Relaxed surfaces of HoNaGe2Te4 (P21/m)

Miller indices refer to the conventional cell with roughly a = 8.8 Å, b = 4.3 Å, c = 12.6 Å, beta = 96.0°. A slab's termination, or an adsorbate's site, needn't be the most stable one. Unless it was free, the lattice is the bulk crystal's, which may come from another functional.

A (001) slab (4 Ge, 2 Ho, 2 Na and 8 Te atoms), relaxed in r2SCAN+rVV10:
16
Lattice="4.2565 0 0 0 8.8356 0 0 0 24.7223" pbc="T T F"
Te 3.192 3.554 7.62
Te 3.192 8.066 7.713
Ge 1.064 5.289 7.878
Ge 1.064 1.028 8.056
Na 3.192 3.489 10.744
Te 1.064 5.734 10.69
Ho 3.192 7.861 10.664
Te 1.064 1.189 10.872
Te 3.192 7.647 13.85
Te 3.192 3.102 14.032
Na 1.064 5.347 13.979
Ho 1.064 0.974 14.058
Ge 3.192 7.808 16.666
Ge 3.192 3.546 16.844
Te 1.064 0.77 17.009
Te 1.064 5.281 17.102

A (10-1) slab (8 Ge, 4 Ho, 4 Na and 16 Te atoms), relaxed in r2SCAN+rVV10:
32
Lattice="4.2565 0 0 0 15.1009 0 0 0 29.6678" pbc="T T F"
Na 3.192 4.451 7.974
Ge 3.192 12.042 8.148
Te 3.192 14.519 9.327
Te 1.064 10.74 9.403
Te 1.064 3.093 9.501
Te 3.192 6.979 9.543
Ge 1.064 5.872 10.98
Ho 1.064 13.227 11.14
Ho 3.192 1.89 11.23
Ge 3.192 9.274 11.483
Te 3.192 11.973 12.845
Te 1.064 8.192 12.92
Te 1.064 0.659 13.016
Te 3.192 4.33 13.119
Ge 1.064 3.196 14.571
Na 1.064 10.757 14.759
Na 3.192 14.321 14.909
Ge 3.192 6.781 15.096
Te 1.064 5.647 16.549
Te 3.192 1.785 16.748
Te 3.192 9.317 16.652
Te 1.064 13.105 16.823
Ge 1.064 0.702 18.184
Ho 1.064 8.086 18.438
Ho 3.192 11.85 18.528
Ge 3.192 4.105 18.688
Te 1.064 2.997 20.125
Te 3.192 6.884 20.167
Te 1.064 10.558 20.341
Te 3.192 14.338 20.265
Ge 1.064 13.036 21.52
Na 1.064 5.526 21.694

A (001) slab (8 Ge, 4 Ho, 4 Na and 16 Te atoms), relaxed in r2SCAN+rVV10 with the first 16 atoms held:
32
Lattice="4.2565 0 0 0 8.8356 0 0 0 37.0244" pbc="T T F"
Na 1.064 5.432 13.845
Ho 1.064 1.1 13.877
Te 3.192 7.756 13.938
Te 3.192 3.185 14.026
Te 1.064 0.989 17.013
Te 1.064 5.431 17.024
Ge 3.192 7.919 17.013
Ge 3.192 3.57 17.052
Ge 1.064 0.838 20.012
Te 3.192 3.327 20.001
Ge 1.064 5.187 19.972
Te 3.192 7.769 20.011
Te 1.064 5.572 22.999
Te 1.064 1.001 23.086
Ho 3.192 7.658 23.148
Na 3.192 3.325 23.179
Te 3.192 3.501 7.656
Te 3.192 7.995 7.755
Ge 1.064 5.262 7.869
Ge 1.064 0.983 8.011
Te 1.064 5.713 10.672
Ho 3.192 7.828 10.744
Te 1.064 1.177 10.816
Na 3.192 3.479 10.798
Na 1.064 5.278 26.226
Te 3.192 7.581 26.209
Ho 1.064 0.93 26.28
Te 3.192 3.045 26.353
Ge 3.192 7.775 29.013
Ge 3.192 3.496 29.156
Te 1.064 0.763 29.269
Te 1.064 5.257 29.369
